Relaxed surfaces of Be2CuGaTe4 (I-4)

Miller indices refer to the conventional cell with roughly a = 5.8 Å, c = 11.6 Å. A slab's termination, or an adsorbate's site, needn't be the most stable one. Unless it was free, the lattice is the bulk crystal's, which may come from another functional.

A (102) slab (10 Be, 5 Cu, 5 Ga and 20 Te atoms), relaxed in r2SCAN+rVV10 with the first 8 atoms held:
40
Lattice="5.8158 0 0 0 16.4216 0 0 0 22.6412" pbc="T T F"
Te 1.422 0.108 11.235
Te 1.575 4.091 11.238
Be 2.908 2.046 11.291
Be 2.908 6.151 11.291
Cu 2.908 10.257 11.291
Te 1.333 12.256 11.283
Ga 2.908 14.362 11.291
Te 1.486 8.148 11.406
Te 1.436 4.285 6.812
Te 1.141 0.008 7.038
Te 1.454 8.208 7.074
Te 1.319 12.209 7.098
Ga 2.408 2.106 7.724
Be 2.531 6.179 7.7
Be 2.489 10.287 7.728
Cu 2.439 14.379 7.692
Cu 0.173 4.069 9.076
Be 0.063 12.348 9.139
Ga 5.777 8.223 9.247
Te 4.341 10.398 9.202
Te 4.468 14.352 9.163
Be 5.814 16.377 9.197
Te 4.296 6.053 9.262
Te 4.427 2.029 9.35
Te 4.549 10.25 13.246
Te 4.262 1.949 13.321
Te 4.326 6.253 13.299
Be 5.795 12.359 13.338
Ga 0 4.086 13.396
Be 0.035 8.145 13.401
Te 4.417 14.366 13.442
Cu 0.167 0.017 13.487
Ga 2.508 10.261 14.785
Be 2.446 1.957 14.897
Cu 2.444 6.066 14.924
Be 2.523 14.451 14.868
Te 1.305 12.449 15.428
Te 1.238 8.183 15.531
Te 1.315 3.937 15.621
Te 1.513 16.377 15.69

A (100) slab (8 Be, 4 Cu, 4 Ga and 16 Te atoms), relaxed in r2SCAN+rVV10:
32
Lattice="5.8158 0 0 0 11.5921 0 0 0 25.827" pbc="T T F"
Te 1.91 10.768 7.065
Te 4.018 1.145 7.23
Be 0.095 0.05 8.533
Ga 0.852 4.858 8.558
Cu 2.562 9.194 8.84
Be 3.138 2.548 8.936
Te 4.182 4.436 9.89
Te 1.302 1.55 10.021
Te 1.471 7.28 10.035
Te 4.618 10.087 9.988
Be 2.901 5.894 11.44
Ga 2.942 11.574 11.45
Cu 5.675 3.059 11.459
Be 0.093 8.659 11.488
Te 1.544 4.356 12.85
Te 4.364 7.323 12.801
Te 4.359 1.527 13.026
Te 1.364 10.152 12.977
Be 2.815 2.863 14.339
Be 0.007 0.098 14.387
Ga 5.782 5.778 14.377
Cu 3.048 8.856 14.368
Te 1.437 1.484 15.792
Te 4.105 4.291 15.839
Te 1.606 7.346 15.806
Te 4.542 10.233 15.937
Be 5.586 8.344 16.891
Cu 0.345 3.398 16.987
Be 2.813 5.846 17.294
Ga 2.056 10.654 17.269
Te 4.706 6.941 18.597
Te 0.998 4.972 18.762

A (110) slab (6 Be, 3 Cu, 3 Ga and 12 Te atoms), relaxed in r2SCAN+rVV10 with the first 8 atoms held:
24
Lattice="7.1067 0 0 -2.3475 6.7079 0 0 0 24.7116" pbc="T T F"
Te 3.56 2.44 11.242
Be 3.553 0 11.351
Cu -1.174 3.354 11.351
Te -1.095 5.896 11.459
Te 2.416 5.982 13.344
Be 0 0 13.407
Ga 2.38 3.354 13.407
Te -0.089 2.452 13.469
Te -1.263 5.84 7.033
Te 3.492 2.675 7.168
Cu 3.204 0.265 7.777
Be 5.567 3.586 7.754
Te 0.053 2.619 9.243
Be 2.41 3.331 9.197
Ga -2.317 6.697 9.221
Te 2.32 5.788 9.411
Te -1.083 5.834 15.345
Be -1.177 3.397 15.477
Te 3.629 2.537 15.599
Cu 1.463 6.647 15.641
Ga 6.494 0.171 16.794
Be 2.029 3.561 17.016
Te -0.121 2.635 17.591
Te 2.18 5.718 17.968

A (103) slab (8 Be, 4 Cu, 4 Ga and 16 Te atoms), relaxed in r2SCAN+rVV10 with the first 12 atoms held:
32
Lattice="5.8158 0 0 -2.9079 10.4736 0 0 0 26.7489" pbc="T T F"
Te 1.422 6.13 11.139
Be 2.908 8.019 11.573
Te 1.575 10.035 11.922
Be 0 1.571 12.377
Te 4.394 3.507 12.882
Cu 0 5.597 13.182
Te -1.575 7.559 13.567
Ga 0 9.623 13.987
Te 1.422 1.286 14.357
Be 2.908 3.175 14.791
Te 1.575 5.191 15.14
Be 2.908 7.201 15.596
Te 1.16 6.786 7.031
Te 4.339 0.591 7.676
Ga 2.354 8.712 8.068
Te 4.383 4.385 8.591
Be -0.354 2.288 8.856
Be 0.001 6.339 9.069
Te -1.414 8.349 9.673
Cu 0.116 10.418 9.816
Te 1.405 1.892 10.391
Ga 2.93 4.034 10.72
Te 1.54 9.197 16.109
Cu 0.165 0.771 16.546
Te 4.244 2.694 16.796
Ga 0.047 4.752 17.236
Te -1.41 6.971 17.552
Be -0.298 9.11 17.593
Be 2.426 2.389 18.352
Te 1.48 0.286 18.738
Cu 2.768 5.83 18.909
Te 1.197 4.11 19.515
